Relaxed surfaces of N9B9Li2Se16Mg2Sn6Na2 (P-6m2)

Miller indices refer to the conventional cell with roughly a = 7.5 Å, c = 17.6 Å. A slab's termination, or an adsorbate's site, needn't be the most stable one. Unless it was free, the lattice is the bulk crystal's, which may come from another functional.

A (0001) slab (9 B, 2 Li, 2 Mg, 9 N, 2 Na, 16 Se and 6 Sn atoms), relaxed in r2SCAN+rVV10 with the first 11 atoms held:
46
Lattice="7.5673 0 0 -3.7836 6.5535 0 0 0 29.9763" pbc="T T F"
Se 3.784 2.184 11.797
Na 0 0 13.82
Na 0 4.369 13.82
Se 3.784 2.184 15.844
Se 0 2.184 15.894
Se -1.892 5.461 15.894
Se 1.892 5.461 15.894
Sn 3.784 0.012 17.448
Sn 1.902 3.271 17.448
Sn 5.665 3.271 17.448
Mg 0 0 17.465
Li 3.784 2.184 7.437
Se 1.885 1.088 8.608
Se 5.683 1.088 8.608
Se 0 4.369 8.625
Se 3.784 4.377 8.608
Mg 0 0 10.176
Sn 3.784 0.011 10.193
Sn 1.901 3.271 10.193
Sn 5.666 3.271 10.193
Se 0 2.185 11.747
Se -1.892 5.461 11.747
Se 1.892 5.461 11.747
Se 1.886 1.089 19.03
Se 5.682 1.089 19.03
Se 0 4.369 19.022
Se 3.784 4.376 19.03
Li 3.784 2.184 20.232
N 3.784 2.184 22.448
B 2.511 1.45 22.54
B 5.057 1.45 22.54
B 3.784 3.654 22.54
N 0 0 22.565
N 2.523 -0.001 22.579
N 5.045 -0.001 22.579
B 0 1.455 22.568
N -1.261 2.185 22.579
N 1.261 2.185 22.579
B -1.259 3.642 22.585
B 1.259 3.642 22.585
N -2.522 4.369 22.579
N 0 4.369 22.617
N 2.522 4.369 22.579
B -2.524 5.826 22.568
B 0 5.823 22.585
B 2.524 5.826 22.568

A (11-22) slab (36 B, 8 Li, 8 Mg, 36 N, 8 Na, 64 Se and 24 Sn atoms), relaxed in r2SCAN+rVV10 with the first 73 atoms held:
184
Lattice="13.1069 0 0 0 19.0584 0 0 0 28.6962" pbc="T T F"
Na 6.553 6.525 11.796
Na 10.922 6.525 11.796
N 0 16.054 11.796
B 1.453 16.054 11.796
N 4.369 16.054 11.796
B 5.82 16.054 11.796
N 8.738 16.054 11.796
B 10.221 16.054 11.796
Sn 3.271 2.448 12.082
Sn 9.824 2.44 12.101
Se 1.089 12.062 12.123
Se 7.642 12.057 12.135
Se 2.184 8.382 12.599
Se 8.738 8.427 12.619
Se 5.461 3.87 12.709
Se 12.015 3.87 12.709
Li 8.738 18.197 12.723
B 3.644 15.555 12.949
B 7.996 15.544 12.975
N 2.186 15.554 12.951
N 6.551 15.553 12.953
N 10.924 15.552 12.955
B 12.38 15.554 12.951
Se 4.369 0.25 13.204
Se 10.93 0.239 13.199
Sn 0.012 9.854 13.236
Mg 6.553 9.87 13.243
Mg 0 1.677 13.821
Sn 6.565 1.693 13.828
Se 4.376 11.308 13.865
Se 10.922 11.297 13.86
B 1.443 15.061 14.089
N 4.37 15.053 14.109
B 5.827 15.051 14.113
N 8.739 15.051 14.113
B 10.197 15.05 14.115
N 13.105 15.052 14.111
Li 2.184 12.408 14.341
Se 2.184 3.119 14.445
Se 5.461 7.676 14.355
Se 12.015 7.676 14.355
Se 8.738 3.165 14.465
Se 1.089 18.548 14.929
Se 7.642 18.543 14.941
Sn 3.271 9.107 14.963
Sn 9.824 9.098 14.982
Na 0 5.022 15.268
Na 4.369 5.022 15.268
N 2.184 14.551 15.268
B 3.668 14.551 15.268
N 6.553 14.551 15.268
B 8.007 14.551 15.268
N 10.922 14.551 15.268
B 12.373 14.551 15.268
Sn 3.271 0.938 15.574
Sn 9.824 0.946 15.555
Se 1.089 10.555 15.607
Se 7.642 10.559 15.596
Se 2.184 6.925 16.092
Se 8.738 6.879 16.072
Se 5.461 2.368 16.181
Se 12.015 2.368 16.181
Li 2.184 16.695 16.196
B 1.443 14.041 16.447
N 4.37 14.05 16.428
B 5.827 14.052 16.423
N 8.739 14.051 16.424
B 10.197 14.053 16.421
N 13.105 14.051 16.426
Mg 0 8.368 16.716
Sn 6.565 8.351 16.709
Se 4.376 17.795 16.671
Se 10.922 17.806 16.676
Se 2.851 6.055 6.82
Se 11.717 11.313 6.913
Se 8.307 4.356 6.963
Se 5.327 10.96 7.236
Se 0.88 2.788 7.843
Na 0.592 7.521 7.82
Se 7.303 6.263 7.875
Se 1.406 13.572 7.947
Na 4.36 8.163 8.151
Sn 3.26 12.02 8.241
Sn 9.827 12.021 8.266
N 10.891 17.507 8.271
N 6.519 17.61 8.314
Se 7.77 13.53 8.391
Sn 2.97 4.225 8.492
N 2.163 17.891 8.471
B 7.765 17.445 8.63
B 12.135 17.409 8.625
B 3.411 17.607 8.733
Li 2.016 0.802 8.828
Sn 10.013 4.177 8.872
Se 2.034 9.902 9.124
Se 8.643 9.851 9.113
Se 11.998 5.665 9.238
Mg 13.082 11.629 9.239
Se 4.338 2.078 9.33
Se 5.595 5.528 9.324
B 10.211 17.049 9.433
N 8.749 17.041 9.506
N 0.016 17.07 9.519
N 4.382 17.088 9.537
B 5.84 17.098 9.456
B 1.466 17.175 9.524
Se 10.882 1.855 9.599
Sn 6.525 11.41 9.665
Sn 0.056 3.312 10.297
Mg 6.446 3.226 10.39
Se 4.408 12.867 10.437
Se 10.99 12.878 10.434
N 6.547 16.546 10.641
N 10.919 16.551 10.64
Li 8.697 13.872 10.728
B 7.988 16.546 10.652
B 12.372 16.544 10.674
N 2.179 16.576 10.659
B 3.627 16.557 10.688
Se 5.4 9.244 10.813
Se 12.017 9.294 10.793
Se 2.217 4.842 10.945
Se 8.65 4.639 10.989
Se 7.62 1.025 11.366
Se 1.091 1.054 11.373
Sn 9.845 10.587 11.526
Sn 3.227 10.604 11.554
Sn 0.02 0.231 17.346
Mg 6.536 0.183 17.376
Se 4.387 9.662 17.414
Se 10.928 9.7 17.412
N 2.191 13.557 17.568
B 3.642 13.563 17.574
N 6.557 13.558 17.568
B 8 13.559 17.551
N 10.927 13.574 17.574
B 12.382 13.565 17.581
Se 5.453 6.013 17.769
Se 11.917 6.098 17.759
Li 8.769 10.795 17.783
Se 8.736 1.52 18.036
Se 2.196 1.618 18.072
Se 1.143 16.952 18.506
Na 6.702 3.538 18.635
Sn 9.768 7.445 18.631
Se 7.516 17.027 18.645
Sn 3.301 7.282 18.664
B 1.444 13.086 18.695
N 4.366 13.057 18.721
B 5.81 13.05 18.674
N 8.734 13.061 18.732
B 10.212 13.076 18.698
N 13.105 13.086 18.739
Na 10.794 3.528 18.792
Sn 9.836 18.338 18.997
Sn 3.417 18.477 18.991
Se 1.318 9.079 19.125
Se 7.672 9.048 19.16
Se 5.421 1.014 19.742
Li 8.796 15.208 19.71
Se 12.015 0.834 19.82
Se 1.841 5.279 19.811
Se 8.648 5.354 19.809
B 3.644 12.449 19.837
N 6.557 12.496 19.831
Sn 0.013 6.994 19.872
B 8.014 12.515 19.939
N 2.2 12.572 19.855
N 10.939 12.601 19.877
B 12.404 12.598 19.946
Mg 6.589 6.847 19.979
Mg 12.695 17.534 20.342
B 5.574 11.94 20.603
B 1.207 12.247 20.75
Se 4.096 16.748 20.739
Li 3.561 9.846 20.83
B 9.966 12.226 20.768
Se 10.505 16.528 20.836
N 4.321 11.687 20.875
Se 4.446 7.634 21.016
Se 11.09 7.947 20.97
N 8.713 12.109 21.1
N 13.078 12.17 21.128
Sn 6.441 17.976 21.061

A (11-21) slab (27 B, 6 Li, 6 Mg, 27 N, 6 Na, 48 Se and 18 Sn atoms), relaxed in r2SCAN+rVV10 with the first 58 atoms held:
138
Lattice="13.1069 0 0 6.5535 17.8962 0 0 0 28.1302" pbc="T T F"
Li 15.291 14.014 11.722
Se 5.461 5.322 11.778
Se 12.015 5.322 11.778
N 6.553 16.296 12.216
B 8.007 16.296 12.216
N 10.922 16.296 12.216
B 12.373 16.296 12.216
N 15.291 16.296 12.216
B 16.775 16.296 12.216
Li 8.738 0.683 12.71
Se 5.461 9.375 12.654
Se 12.015 9.375 12.654
Se 4.369 1.866 12.966
Se 10.93 1.854 12.963
Sn 9.824 10.891 12.993
Sn 16.378 10.896 12.973
Sn 6.565 3.403 13.298
Mg 13.107 3.386 13.294
Se 7.642 12.444 13.312
Se 14.196 12.441 13.324
N 8.739 16.03 13.447
B 10.197 16.031 13.444
N 13.105 16.03 13.449
B 18.934 16.03 13.446
B 14.55 16.025 13.472
N 17.477 16.029 13.451
Se 2.184 4.922 13.627
Se 8.738 4.97 13.637
Na 4.369 6.948 14.065
Na 13.107 6.948 14.065
Se 8.738 8.926 14.493
Se 15.291 8.975 14.503
N 6.551 15.763 14.681
B 7.996 15.768 14.659
N 10.924 15.763 14.68
B 12.38 15.762 14.684
N 15.293 15.763 14.683
B 16.751 15.762 14.686
Se 1.089 1.455 14.806
Se 7.642 1.453 14.818
Sn 6.565 10.494 14.832
Mg 13.107 10.511 14.836
Sn 9.824 3.005 15.137
Sn 3.271 3.001 15.157
Se 10.93 12.043 15.167
Se 17.476 12.03 15.164
Li 8.738 13.214 15.42
Se 5.461 4.522 15.476
Se 12.015 4.522 15.476
B 5.82 15.496 15.914
N 8.738 15.496 15.914
B 10.221 15.496 15.914
N 13.107 15.496 15.914
B 14.56 15.496 15.914
N 17.476 15.496 15.914
Se 5.461 8.575 16.353
Se 12.015 8.575 16.353
Li 8.738 17.779 16.408
Se 14.259 3.857 7.206
Se 5.477 5.936 7.596
Sn 3.359 4.794 8.125
Li 1.982 1.67 8.462
N 17.442 17.058 8.48
N 13.069 17.209 8.514
Se 5.486 10.818 8.632
N 8.713 17.574 8.633
B 14.315 17.087 8.849
B 18.68 17.084 8.861
B 9.966 17.354 8.95
Se 11.081 2.773 9.113
Se 4.386 2.675 9.211
Se 14.332 13.047 9.356
Mg 6.544 4.352 9.526
Sn 16.477 11.665 9.579
Sn 13.151 4.133 9.687
Se 8.724 5.657 9.719
B 16.762 16.828 9.707
B 12.392 16.914 9.731
N 15.299 16.83 9.779
N 6.566 16.922 9.801
N 10.933 16.94 9.816
B 8.015 17.041 9.79
Na 6.565 7.888 9.867
Se 15.232 5.904 10.11
Se 15.182 9.725 10.757
Se 8.735 9.891 10.752
N 8.73 16.61 11.001
B 10.182 16.601 11.038
N 13.099 16.569 10.99
B 14.538 16.568 11
N 17.472 16.56 10.986
B 18.923 16.586 11.027
Se 1.198 2.261 11.062
Se 7.612 2.253 11.051
Mg 6.589 11.201 11.074
Sn 9.804 3.802 11.226
Sn 13.08 11.423 11.228
Se 10.965 12.778 11.314
Sn 3.317 3.807 11.497
Se 17.553 12.926 11.577
Na 9.811 7.439 11.674
Na 9.815 6.441 16.459
Se 4.443 0.973 16.566
Sn 16.43 10.089 16.628
Se 10.967 1.115 16.802
Sn 13.079 2.477 16.903
Sn 9.791 10.087 16.896
Mg 6.59 2.693 17.059
Se 7.603 11.638 17.067
Se 14.325 11.678 17.069
N 6.568 15.234 17.146
N 10.95 15.219 17.141
N 15.315 15.284 17.142
B 8.017 15.199 17.22
B 12.412 15.237 17.197
B 16.772 15.226 17.185
Se 8.739 3.996 17.385
Se 2.082 4.189 17.356
Se 15.204 8.015 18.021
B 5.575 14.999 18.074
B 9.975 14.986 18.08
B 14.327 15.129 18.078
Na 6.561 5.984 18.259
Se 8.73 8.224 18.406
Sn 13.137 9.81 18.434
N 8.723 14.923 18.416
N 17.435 14.903 18.414
N 13.087 15.044 18.445
Sn 3.366 2.257 18.551
Mg 6.551 9.517 18.599
Se 1.213 0.885 18.778
Se 4.419 11.204 18.903
Se 11.052 11.149 18.997
Se 5.483 3.099 19.497
Li 15.236 12.14 19.499
Sn 3.367 9.101 19.995
Se 5.469 7.936 20.533
Se 14.291 10.126 20.898

A (10-11) slab (36 B, 8 Li, 8 Mg, 36 N, 8 Na, 64 Se and 24 Sn atoms), relaxed in r2SCAN+rVV10 with the first 74 atoms held:
184
Lattice="15.1346 0 0 3.7836 18.679 0 0 0 27.0938" pbc="T T F"
B 5.04 15.359 11.402
B 7.567 15.367 11.379
B 10.095 15.359 11.402
B 12.607 15.359 11.402
B 15.135 15.367 11.379
B 17.662 15.359 11.402
Na 3.784 5.891 11.745
Na 11.351 5.891 11.745
Li 7.567 12.66 11.949
Li 15.135 12.66 11.949
Se 3.784 0.246 11.956
Se 11.351 0.246 11.956
Se 7.567 0.255 11.967
Se 15.135 0.255 11.967
Se 1.892 3.566 12.041
Se 5.675 3.566 12.041
Se 9.459 3.566 12.041
Se 13.243 3.566 12.041
Se 5.669 11.153 12.555
Se 9.465 11.153 12.555
Se 13.237 11.153 12.555
Se 17.033 11.153 12.555
N 5.043 14.847 12.767
N 7.567 14.847 12.768
N 10.092 14.847 12.767
N 12.61 14.847 12.767
N 15.135 14.847 12.768
N 17.659 14.847 12.767
Mg 3.784 9.304 13.024
Sn 7.567 9.292 13.007
Mg 11.351 9.304 13.024
Sn 15.135 9.292 13.007
Sn 1.902 1.342 13.547
Sn 5.665 1.342 13.547
Sn 9.47 1.342 13.547
Sn 13.232 1.342 13.547
Se 1.892 7.449 13.496
Se 5.675 7.449 13.496
Se 9.459 7.449 13.496
Se 13.243 7.449 13.496
B 3.784 14.59 13.453
B 6.283 14.587 13.463
B 8.852 14.587 13.463
B 11.351 14.59 13.453
B 13.85 14.587 13.463
B 16.419 14.587 13.463
Li 7.567 17.034 13.588
Li 15.135 17.034 13.588
Na 7.567 5.124 13.791
Na 15.135 5.124 13.791
N 3.784 14.081 14.814
N 6.306 14.08 14.816
N 8.829 14.08 14.816
N 11.351 14.081 14.814
N 13.873 14.08 14.816
N 16.396 14.08 14.816
Se 5.669 17.772 15.034
Se 9.465 17.772 15.034
Se 13.237 17.772 15.034
Se 17.033 17.772 15.034
Se 7.567 2.416 15.109
Se 15.135 2.416 15.109
Se 3.784 2.463 15.127
Se 11.351 2.463 15.127
B 5.042 13.826 15.494
B 7.567 13.823 15.501
B 10.092 13.826 15.494
B 12.609 13.826 15.494
B 15.135 13.823 15.501
B 17.66 13.826 15.494
Se 3.784 10.007 15.613
Se 7.567 9.993 15.615
Se 11.351 10.007 15.613
Se 15.135 9.993 15.615
Sn 5.676 3.551 7.277
Sn 13.243 3.551 7.277
Li 3.722 17.936 7.918
Li 11.29 17.936 7.918
Se 1.805 2.124 8.52
Se 9.372 2.124 8.52
Se 8.134 4.221 8.489
Se 15.702 4.221 8.489
Na 2.249 6.636 8.533
Na 9.816 6.636 8.533
Se 5.694 1.385 8.863
Se 13.261 1.385 8.863
Se 3.803 11.968 8.883
Se 11.371 11.968 8.883
N 7.564 16.743 8.914
N 10.111 16.738 8.869
N 15.131 16.743 8.914
N 17.678 16.738 8.869
N 5.014 16.824 8.907
N 12.581 16.824 8.907
Se 4.468 5.065 9.022
Se 12.035 5.065 9.022
Se 7.57 12.196 9.245
Se 15.137 12.196 9.245
B 8.841 16.385 9.431
B 16.408 16.385 9.431
B 3.782 16.356 9.495
B 6.284 16.432 9.453
B 11.35 16.356 9.495
B 13.851 16.432 9.453
Sn 5.65 10.572 10.009
Sn 9.493 10.599 10.023
Sn 13.218 10.572 10.009
Sn 17.06 10.599 10.023
Mg 3.819 2.708 10.273
Mg 11.386 2.708 10.273
Se 3.721 8.615 10.32
Se 7.559 8.623 10.266
Se 11.288 8.615 10.32
Se 15.126 8.623 10.266
Sn 7.507 2.433 10.498
Sn 15.075 2.433 10.498
N 3.784 15.606 10.763
N 6.301 15.647 10.756
N 8.831 15.633 10.752
N 11.351 15.606 10.763
N 13.868 15.647 10.756
N 16.399 15.633 10.752
Sn 5.623 8.153 16.014
Sn 13.19 8.153 16.014
Sn 1.812 7.952 16.103
Sn 9.379 7.952 16.103
Mg 0.099 0.218 16.594
Mg 7.666 0.218 16.594
Se 3.829 5.95 16.587
Se 11.396 5.95 16.587
Sn 3.773 0.084 16.691
Sn 11.34 0.084 16.691
Se 7.368 6.23 16.785
Se 14.936 6.23 16.785
N 5.051 13.139 16.804
N 12.619 13.139 16.804
N 10.118 13.245 16.818
N 17.685 13.245 16.818
N 7.56 13.261 16.823
N 15.127 13.261 16.823
B 3.791 12.733 17.379
B 11.358 12.733 17.379
B 6.321 12.761 17.389
B 13.889 12.761 17.389
B 8.838 12.994 17.418
B 16.405 12.994 17.418
Li 3.17 9.474 17.992
Li 10.738 9.474 17.992
Se 1.991 1.562 18.129
Se 9.558 1.562 18.129
Na 7.199 3.425 18.058
Na 14.766 3.425 18.058
Se 6.978 16.634 18.153
Se 14.545 16.634 18.153
N 3.773 11.703 18.506
N 6.358 11.737 18.483
N 11.341 11.703 18.506
N 13.925 11.737 18.483
Se 5.663 0.83 18.557
Se 13.231 0.83 18.557
N 8.843 12.242 18.625
N 16.411 12.242 18.625
Se 10.653 17.457 18.611
Se 18.22 17.457 18.611
B 5.099 11.044 18.776
B 12.666 11.044 18.776
B 7.7 11.428 18.947
B 15.267 11.428 18.947
B 2.424 11.471 19.005
B 9.991 11.471 19.005
Sn 3.711 6.083 19.115
Sn 11.278 6.083 19.115
Mg 7.254 7.174 19.202
Mg 14.821 7.174 19.202
Se 5.178 9.131 19.398
Se 12.746 9.131 19.398
Sn 5.545 18.149 19.764
Sn 13.112 18.149 19.764
Se 8.821 9.984 19.889
Se 16.389 9.984 19.889
Se 5.756 5.314 20.22
Se 13.323 5.314 20.22
Se 1.711 6.219 20.483
Se 9.279 6.219 20.483

A (10-11) slab (18 B, 4 Li, 4 Mg, 18 N, 4 Na, 32 Se and 12 Sn atoms), relaxed in r2SCAN+rVV10 with the first 39 atoms held:
92
Lattice="7.5673 0 0 3.7836 18.679 0 0 0 26.7502" pbc="T T F"
B 3.784 16.122 11.166
B 6.309 16.125 11.159
B 8.826 16.125 11.159
Se 3.784 12.293 11.28
Se 7.567 12.307 11.278
Sn 5.686 10.435 11.757
Sn 9.449 10.435 11.757
Se 3.784 8.599 12.229
Se 7.567 8.552 12.211
Mg 3.784 2.477 12.268
Sn 7.567 2.498 12.263
N 3.784 15.613 12.524
N 6.304 15.614 12.523
N 8.83 15.614 12.523
B 5.04 15.359 13.203
B 7.567 15.367 13.181
B 10.095 15.359 13.203
Na 3.784 5.891 13.547
Se 3.784 0.246 13.757
Se 7.567 0.255 13.768
Se 1.892 3.566 13.842
Se 5.675 3.566 13.842
Li 7.567 12.66 13.75
Se 5.669 11.153 14.356
Se 9.465 11.153 14.356
N 5.043 14.847 14.569
N 7.567 14.847 14.57
N 10.092 14.847 14.569
Mg 3.784 9.304 14.826
Sn 7.567 9.292 14.808
Sn 1.902 1.342 15.348
Sn 5.665 1.342 15.348
Se 1.892 7.449 15.297
Se 5.675 7.449 15.297
B 3.784 14.59 15.254
B 6.283 14.587 15.264
B 8.852 14.587 15.264
Li 7.567 17.034 15.389
Na 7.567 5.124 15.593
Se 7.567 17.695 7.109
Se 2.6 5.398 7.294
Se 4.968 5.398 7.294
Se 7.567 3.01 7.506
Li 3.784 15.211 7.533
Se 5.654 13.31 7.744
Se 9.481 13.31 7.744
Li 7.567 0.466 8.409
N 3.784 17.137 8.389
N 6.388 17.162 8.529
N 8.747 17.162 8.529
Mg 7.567 11.836 8.662
Sn 3.784 11.889 8.671
Na 7.567 7.607 8.895
Se 5.682 9.832 9.088
Se 9.453 9.832 9.088
B 5.029 16.915 9.067
B 10.105 16.915 9.067
Sn 1.791 3.83 9.276
Sn 5.776 3.83 9.276
Na 3.784 7.553 9.334
B 7.567 16.869 9.27
Se 1.919 1.534 10.541
Se 5.648 1.534 10.541
N 5.055 16.386 10.474
N 10.08 16.386 10.474
N 7.567 16.356 10.567
Se 7.567 5.121 10.697
Se 3.784 4.817 10.789
N 3.784 13.78 16.474
N 6.291 13.881 16.512
N 8.844 13.881 16.512
Se 3.784 2.35 17.027
B 5.047 13.256 16.952
B 10.088 13.256 16.952
B 7.567 13.453 17.024
Se 7.567 2.344 17.105
Se 5.79 17.463 17.084
Se 9.345 17.463 17.084
N 2.499 12.031 17.781
N 5.068 12.031 17.781
Mg 3.784 18.638 17.771
N 7.567 12.367 17.941
Sn 1.892 7.486 18.008
Sn 5.675 7.486 18.008
B 3.784 11.372 18.071
B 6.397 11.538 18.093
B 8.737 11.538 18.093
Se 3.784 5.817 18.48
Se 7.567 5.76 18.501
Se 7.567 9.859 18.539
Sn 3.784 0.121 18.593
Se 3.784 9.604 18.9

A (11-23) slab (36 B, 8 Li, 8 Mg, 36 N, 8 Na, 64 Se and 24 Sn atoms), relaxed in r2SCAN+rVV10 with the first 74 atoms held:
184
Lattice="13.1069 0 0 6.5535 20.8519 0 0 0 27.1842" pbc="T T F"
B 5.827 16.047 11.64
N 8.739 16.047 11.64
B 10.197 16.049 11.638
N 13.105 16.046 11.642
N 17.477 16.045 11.643
Se 5.461 8.046 11.713
Se 12.015 8.046 11.713
B 14.55 16.033 11.662
Sn 3.271 1.21 11.775
Sn 9.824 1.199 11.792
Se 4.369 11.698 11.827
Se 10.93 11.709 11.834
Li 15.291 18.692 11.855
Na 6.553 5.277 12.171
Na 10.922 5.277 12.171
Sn 9.824 9.355 12.55
Li 8.738 12.714 12.487
Se 10.922 19.707 12.514
Se 17.483 19.697 12.508
Se 5.461 2.508 12.629
Se 12.015 2.508 12.629
Sn 3.271 9.344 12.567
N 6.551 15.359 12.7
B 7.996 15.372 12.68
N 10.924 15.36 12.698
B 12.38 15.358 12.702
N 15.293 15.358 12.701
B 16.751 15.357 12.704
Se 8.738 7.016 13.3
Se 15.291 6.974 13.272
Sn 6.565 0.174 13.37
Mg 13.107 0.16 13.361
Se 7.642 10.675 13.426
Se 14.196 10.682 13.416
B 5.82 14.673 13.758
N 8.738 14.673 13.758
B 10.221 14.673 13.758
N 13.107 14.673 13.758
B 14.56 14.673 13.758
N 17.476 14.673 13.758
Sn 13.119 8.32 14.145
Se 7.642 18.67 14.089
Se 14.196 18.664 14.1
Se 2.184 1.478 14.216
Se 8.738 1.52 14.243
Mg 6.553 8.334 14.155
N 6.551 13.986 14.816
B 7.996 13.974 14.835
N 10.924 13.985 14.817
B 12.38 13.988 14.814
N 15.293 13.987 14.814
B 16.751 13.989 14.812
Se 5.461 5.986 14.886
Se 12.015 5.986 14.887
Sn 16.378 20.002 14.948
Se 4.376 9.649 15.008
Se 10.922 9.639 15.001
Li 8.738 16.632 15.029
Sn 9.824 19.991 14.966
Na 4.369 3.217 15.345
Na 13.107 3.217 15.345
Sn 3.271 7.295 15.724
Sn 9.824 7.284 15.741
Li 15.291 10.654 15.66
Se 10.93 17.637 15.681
Se 17.476 17.648 15.688
Se 5.461 0.448 15.803
Se 12.015 0.448 15.803
N 4.37 13.301 15.872
B 5.827 13.298 15.876
N 8.739 13.299 15.875
B 10.197 13.297 15.878
N 13.105 13.3 15.874
B 14.55 13.313 15.854
Se 8.356 4.056 7.034
Se 2.763 5.686 7.23
N 13.082 18.849 7.428
N 17.453 18.77 7.376
Sn 12.998 12.245 7.481
Se 0.865 2.251 7.643
B 14.326 18.617 7.701
B 18.695 18.641 7.729
N 8.728 19.145 7.665
Se 17.035 13.614 7.926
B 9.979 18.839 7.887
Se 10.653 13.409 7.986
Li 2.024 0.179 8.339
Se 7.334 5.726 8.323
Mg 6.125 12.567 8.276
Se 11.981 9.945 8.415
Se 5.481 10.146 8.379
B 16.773 18.092 8.424
Sn 2.939 3.578 8.523
Na 13.589 7.102 8.451
N 15.308 18.032 8.473
N 6.577 18.15 8.549
B 12.402 18.158 8.472
N 10.946 18.163 8.572
B 8.028 18.267 8.581
Sn 10.02 3.482 8.903
Na 4.349 7.353 8.947
Se 4.336 1.324 8.969
Se 10.875 1.061 9.215
Sn 9.98 11.414 9.425
Sn 16.378 11.502 9.443
Li 15.447 14.673 9.427
Se 5.603 4.687 9.544
Se 12.017 4.87 9.504
N 13.108 17.381 9.522
B 14.547 17.373 9.535
N 17.48 17.4 9.529
B 5.827 17.414 9.586
B 10.19 17.417 9.598
N 8.74 17.452 9.572
Se 8.748 9.09 9.982
Se 15.272 9.127 10.01
Se 14.061 12.745 10.029
Mg 6.444 2.249 10.237
Sn 13.157 2.372 10.161
Se 7.699 12.839 10.166
N 6.56 16.733 10.607
B 8.012 16.743 10.602
N 10.93 16.697 10.586
B 12.376 16.708 10.583
N 15.3 16.701 10.588
B 16.78 16.726 10.589
Se 7.632 20.807 10.841
Se 14.169 20.767 10.822
Sn 6.575 10.347 10.923
Mg 13.082 10.345 10.879
Se 8.646 3.553 11.063
Se 2.217 3.762 11.051
Se 8.771 4.771 16.501
Se 2.148 4.936 16.462
Sn 6.57 18.999 16.596
Mg 13.084 18.997 16.641
Se 7.663 8.618 16.673
Se 14.169 8.559 16.681
N 6.546 12.642 16.944
N 10.915 12.623 16.932
B 12.357 12.63 16.895
N 15.281 12.624 16.937
B 16.76 12.645 16.909
B 7.995 12.66 16.915
Mg 13.032 6.157 17.263
Se 7.703 16.504 17.347
Sn 6.626 6.214 17.374
Se 14.056 16.587 17.506
Se 15.281 20.2 17.51
Se 8.744 20.258 17.535
Se 5.541 3.729 18.047
Se 12.273 3.702 18.021
B 10.199 11.881 17.99
N 13.102 11.925 17.963
N 4.381 11.989 17.997
N 8.746 12.005 17.994
B 14.552 11.916 18.062
B 5.846 11.975 18.063
Sn 16.381 17.814 18.068
Sn 9.976 17.938 18.089
Se 4.333 7.502 18.29
Li 15.295 14.602 18.287
Na 10.918 1.15 18.594
Sn 3.507 5.069 18.638
Se 11.04 7.068 18.638
B 12.108 11.314 18.7
B 7.757 11.543 18.822
B 16.512 11.508 18.833
Na 7.037 1.402 18.998
Sn 9.482 4.98 19.033
Li 8.935 8.415 18.959
N 10.862 11.064 18.968
Se 0.976 2.705 19.146
Se 18.581 19.178 19.141
Se 11.974 19.419 19.093
N 6.518 11.371 19.169
N 15.261 11.352 19.151
Mg 6.133 16.759 19.242
Se 10.65 15.956 19.544
Se 17.043 15.707 19.572
Se 7.53 6.479 19.863
Sn 12.987 17.132 20.046
Se 9.287 2.848 20.265
Se 1.893 4.39 20.502
